Relaxed structures: P4/mmm Sr2Nb5O9(001) on P42/mnm TaO2(110)

5 cells of Sr2Nb5O9(001) on 4 of TaO2(110), with [110] along [001]; the film is strained by −2.5% and −4.4% in the plane and +2.2% along its normal. The learned potential PET-MAD placed the film on the substrate, for up to three pairs of terminations. DFT then relaxed up to 6 Å on each side of the interface, with the rest of the substrate held and the rest of the film rigid, and the same atoms of each slab alone.

The interface (25 Nb, 109 O, 10 Sr and 32 Ta atoms), relaxed in r2SCAN+rVV10:
176
Lattice="-5.7068 0 0 -2.8534 -13.9951 0 0 0 40.32" pbc="T T F"
O -8.555 -13.992 7.372
O -5.702 -13.992 7.372
O -5.702 -6.994 7.372
O -2.848 -6.994 7.372
O -7.127 -11.917 8.504
O -4.274 -11.917 8.504
O -7.128 -9.095 8.486
O -4.274 -9.095 8.486
O -4.274 -4.92 8.504
O -1.42 -4.92 8.504
O -4.274 -2.098 8.486
O -1.421 -2.098 8.486
Ta -7.128 -7.01 8.625
Ta -4.274 -7.01 8.625
Ta -4.274 -0.012 8.625
Ta -1.421 -0.012 8.625
Ta -5.696 -10.504 8.943
Ta -2.842 -10.504 8.943
Ta -5.696 -3.507 8.943
Ta -2.842 -3.507 8.943
O -5.704 -7.006 10.114
O -2.851 -7.006 10.114
O -5.704 -0.009 10.114
O -2.851 -0.009 10.114
O -5.707 -10.494 10.79
O -2.854 -10.494 10.79
O -5.707 -3.496 10.79
O -2.854 -3.496 10.79
O -7.137 -12.491 12.193
O -4.284 -12.491 12.193
O -7.134 -8.503 12.197
O -4.28 -8.503 12.197
O -4.284 -5.493 12.193
O -1.43 -5.493 12.193
O -4.28 -1.505 12.197
O -1.427 -1.505 12.197
Ta -7.132 -10.497 12.334
Ta -4.278 -10.497 12.334
Ta -5.707 -6.999 12.253
Ta -2.853 -6.999 12.253
Ta -4.278 -3.5 12.334
Ta -1.425 -3.5 12.334
Ta -2.853 -0.001 12.253
Ta 0 -0.001 12.253
O -5.707 -10.496 13.782
O -2.853 -10.496 13.782
O -5.707 -3.499 13.782
O -2.853 -3.499 13.782
O -5.707 -6.997 14.278
O -2.853 -6.997 14.278
O -2.853 0 14.278
O 0 0 14.278
Ta -7.027 -6.991 15.728
Ta -4.348 -6.99 15.734
Ta -4.383 -13.932 15.778
O -7.168 -12.069 15.815
Ta -2.763 -10.496 15.838
O -4.292 -9.009 15.819
O -7.184 -8.94 15.763
O -4.252 -4.983 15.805
O -1.543 -5.047 15.802
Ta -5.828 -3.522 15.843
O -4.338 -2.058 15.828
Ta -4.206 -0.073 15.757
O -4.284 -11.945 15.857
Ta -5.809 -10.486 15.908
Ta -2.787 -3.484 15.91
O -1.374 -1.925 15.854
O -2.826 -7.011 17.216
O -8.54 -13.978 17.277
O -5.731 -7 17.324
O -2.912 -0.003 17.385
O -2.827 -10.371 17.846
O -5.625 -3.642 17.838
O -5.725 -10.488 17.93
O -2.88 -3.488 17.94
Ta -2.96 -13.993 19.133
Ta -2.916 -6.987 19.051
Ta -5.605 -6.998 19.164
Ta -2.727 -0.003 19.26
Ta -7.232 -10.602 19.45
Ta -4.183 -10.465 19.41
O -1.413 -5.635 19.44
Ta -1.325 -3.59 19.402
Ta -4.378 -3.369 19.448
O -4.249 -8.441 19.519
O -7.152 -12.606 19.624
O -7.145 -8.319 19.631
O -4.305 -1.378 19.635
O -4.261 -12.515 19.727
O -4.245 -5.587 19.705
O -1.397 -1.501 19.673
O -5.704 -10.338 20.781
O -2.818 -3.609 20.778
O -2.867 -10.239 20.937
O -5.733 -3.773 20.934
Sr -7.15 -8.707 22.312
Sr -4.176 -5.21 22.337
Sr -4.377 -11.282 22.635
Sr -1.476 -2.659 22.626
O -4.323 -7.839 22.732
O -1.559 -6.076 22.747
O -4.367 -13.965 22.76
O -7.054 -11.566 22.81
O -4.208 -2.385 22.801
Sr -7.17 -13.969 22.893
O -2.913 -9.774 24.393
O -5.763 -9.697 24.424
O -5.698 -4.221 24.379
O -2.837 -4.159 24.465
Nb -7.156 -11.133 24.625
Nb -4.3 -8.276 24.55
Nb -1.435 -5.65 24.56
Nb -4.315 -2.791 24.628
Nb -4.317 -13.96 24.744
O -2.826 -12.622 24.788
O -5.806 -1.428 24.769
O -5.657 -12.501 24.875
O -2.939 -1.298 24.877
O -5.719 -6.951 24.98
O -2.867 -6.979 25
O -7.178 -11.038 26.627
O -4.311 -8.555 26.622
O -1.442 -5.378 26.627
O -4.325 -2.887 26.628
O -4.248 -13.971 26.701
Sr -7.142 -8.336 26.734
Sr -4.293 -5.592 26.734
Sr -7.168 -13.956 26.767
Sr -4.297 -11.123 26.763
Sr -1.458 -2.802 26.758
O -5.726 -12.562 28.631
O -2.873 -12.562 28.632
O -5.726 -9.763 28.632
O -2.873 -9.763 28.631
O -5.726 -6.964 28.631
O -2.873 -6.964 28.632
O -5.726 -4.165 28.632
O -2.873 -4.165 28.631
O -5.726 -1.366 28.631
O -2.873 -1.366 28.632
Nb -4.299 -13.961 28.754
Nb -7.152 -11.162 28.754
Nb -4.299 -8.363 28.754
Nb -1.445 -5.564 28.754
Nb -4.299 -2.765 28.754
O -7.152 -13.962 30.656
O -4.299 -11.163 30.656
O -7.152 -8.364 30.656
O -4.299 -5.565 30.656
O -1.446 -2.766 30.656
Nb -5.722 -12.565 30.837
Nb -2.872 -12.56 30.839
Nb -5.725 -9.761 30.839
Nb -2.869 -9.766 30.837
Nb -5.722 -6.967 30.837
Nb -2.872 -6.962 30.839
Nb -5.725 -4.163 30.839
Nb -2.869 -4.168 30.837
Nb -5.722 -1.369 30.837
Nb -2.872 -1.364 30.839
Nb -4.297 -13.954 32.831
Nb -7.151 -11.155 32.831
Nb -4.297 -8.356 32.831
Nb -1.444 -5.557 32.831
Nb -4.297 -2.758 32.831
O -5.724 -12.557 32.937
O -2.875 -12.555 32.938
O -5.728 -9.756 32.938
O -2.871 -9.758 32.937
O -5.724 -6.959 32.937
O -2.875 -6.957 32.938
O -5.728 -4.158 32.938
O -2.871 -4.16 32.937
O -5.724 -1.361 32.937
O -2.875 -1.359 32.938

The strained slab of P4/mmm Sr2Nb5O9(001) alone (25 Nb, 45 O and 10 Sr atoms), relaxed in r2SCAN+rVV10:
80
Lattice="-5.7068 0 0 -2.8534 -13.9951 0 0 0 24" pbc="T T F"
O -4.449 -13.945 6.92
O -6.954 -11.298 6.881
O -4.17 -8.193 6.889
O -1.574 -5.71 6.897
O -4.055 -2.635 6.886
Sr -7.027 -13.956 7.073
Sr -4.354 -11.239 7.073
Sr -7.176 -8.281 7.063
Sr -4.18 -5.61 7.057
Sr -1.512 -2.677 7.071
O -2.912 -9.837 8.743
O -5.732 -4.114 8.666
O -2.79 -12.601 8.812
Nb -7.124 -11.15 8.842
O -5.764 -9.67 8.782
Nb -4.276 -2.761 8.845
O -5.7 -1.363 8.785
Nb -4.252 -13.952 8.904
Nb -4.261 -8.358 8.857
O -5.603 -6.874 8.872
Nb -1.396 -5.553 8.863
O -2.878 -4.202 8.871
O -5.631 -12.499 8.99
O -2.747 -7.039 9.003
O -2.837 -1.353 8.995
O -7.155 -11.107 10.831
O -4.275 -8.417 10.839
O -1.346 -5.495 10.841
O -4.338 -2.799 10.829
O -4.179 -13.957 10.866
Sr -7.108 -13.95 11.041
Sr -7.106 -8.356 11.049
Sr -4.252 -5.559 11.046
Sr -4.251 -11.151 11.055
Sr -1.397 -2.757 11.056
O -5.682 -12.553 12.841
O -2.828 -12.553 12.843
O -5.682 -9.754 12.843
O -2.828 -9.754 12.841
O -5.682 -6.955 12.841
O -2.828 -6.955 12.843
O -5.682 -4.156 12.843
O -2.828 -4.156 12.841
O -5.682 -1.357 12.841
O -2.828 -1.357 12.843
Nb -4.254 -13.953 12.964
Nb -7.108 -11.154 12.964
Nb -4.254 -8.355 12.964
Nb -1.401 -5.556 12.964
Nb -4.254 -2.757 12.964
O -7.108 -13.953 14.866
O -4.254 -11.154 14.866
O -7.108 -8.355 14.866
O -4.254 -5.556 14.866
O -1.401 -2.757 14.866
Nb -5.678 -12.556 15.047
Nb -2.827 -12.551 15.049
Nb -5.68 -9.752 15.049
Nb -2.824 -9.757 15.047
Nb -5.678 -6.958 15.047
Nb -2.827 -6.953 15.049
Nb -5.68 -4.154 15.049
Nb -2.824 -4.159 15.047
Nb -5.678 -1.36 15.047
Nb -2.827 -1.355 15.049
Nb -4.253 -13.946 17.041
Nb -7.106 -11.147 17.041
Nb -4.253 -8.348 17.041
Nb -1.399 -5.549 17.041
Nb -4.253 -2.75 17.041
O -5.68 -12.549 17.148
O -2.83 -12.546 17.148
O -5.684 -9.747 17.148
O -2.826 -9.75 17.148
O -5.68 -6.951 17.148
O -2.83 -6.948 17.148
O -2.826 -4.152 17.148
O -5.684 -4.149 17.148
O -5.68 -1.353 17.148
O -2.83 -1.35 17.148

The strained slab of P4/mmm Sr2Nb5O9(001) alone (25 Nb, 45 O and 10 Sr atoms), relaxed in r2SCAN+rVV10:
80
Lattice="-5.7068 0 0 -2.8534 -13.9951 0 0 0 24" pbc="T T F"
O -7.157 -11.658 6.867
O -4.303 -11.658 6.868
O -7.157 -8.859 6.868
O -4.303 -8.859 6.867
O -4.303 -6.06 6.868
O -1.45 -6.06 6.867
O -4.303 -3.261 6.867
O -1.45 -3.261 6.868
O -4.303 -0.462 6.868
O -1.45 -0.462 6.867
Nb -5.73 -13.057 6.954
Nb -2.877 -10.258 6.953
Nb -5.73 -7.459 6.954
Nb -2.876 -4.66 6.954
Nb -5.73 -1.861 6.954
Nb -4.303 -11.658 8.946
Nb -7.157 -8.859 8.946
Nb -4.303 -6.06 8.946
Nb -1.45 -3.261 8.946
Nb -4.303 -0.462 8.946
Nb -7.156 -11.658 8.95
Nb -4.303 -8.859 8.95
Nb -1.449 -6.06 8.95
Nb -4.303 -3.261 8.95
Nb -1.45 -0.462 8.95
O -2.877 -13.057 9.1
O -5.73 -10.258 9.101
O -2.877 -7.46 9.1
O -5.73 -4.66 9.1
O -2.877 -1.861 9.101
Nb -5.731 -13.058 11.039
Nb -2.878 -10.259 11.039
Nb -5.731 -7.46 11.039
Nb -2.878 -4.661 11.039
Nb -5.731 -1.862 11.039
O -7.157 -11.658 11.159
O -4.304 -11.659 11.152
O -7.158 -8.86 11.152
O -4.304 -8.859 11.159
O -4.304 -6.061 11.153
O -1.45 -6.06 11.159
O -4.304 -3.261 11.159
O -1.451 -3.262 11.152
O -4.304 -0.463 11.152
O -1.45 -0.462 11.159
Sr -2.871 -13.054 12.957
Sr -5.724 -10.255 12.957
Sr -2.871 -7.456 12.957
Sr -5.724 -4.657 12.957
Sr -2.871 -1.858 12.957
O -5.737 -13.064 13.154
O -2.884 -10.265 13.154
O -5.737 -7.466 13.154
O -2.884 -4.667 13.154
O -5.737 -1.868 13.154
Nb -5.73 -13.056 15.136
O -7.155 -11.655 15.148
O -4.307 -11.658 15.149
Nb -2.877 -10.257 15.136
O -7.16 -8.859 15.149
O -4.302 -8.856 15.148
Nb -5.73 -7.458 15.136
O -4.307 -6.06 15.149
O -1.448 -6.057 15.148
Nb -2.877 -4.659 15.136
O -4.302 -3.258 15.148
O -1.453 -3.261 15.149
Nb -5.73 -1.86 15.136
O -4.307 -0.462 15.149
O -1.448 -0.459 15.148
Sr -2.868 -13.048 16.908
Sr -5.721 -10.249 16.908
Sr -2.868 -7.45 16.908
Sr -5.721 -4.651 16.908
Sr -2.867 -1.852 16.908
O -5.743 -13.071 17.144
O -2.889 -10.272 17.144
O -5.743 -7.473 17.144
O -2.889 -4.674 17.144
O -5.743 -1.875 17.144
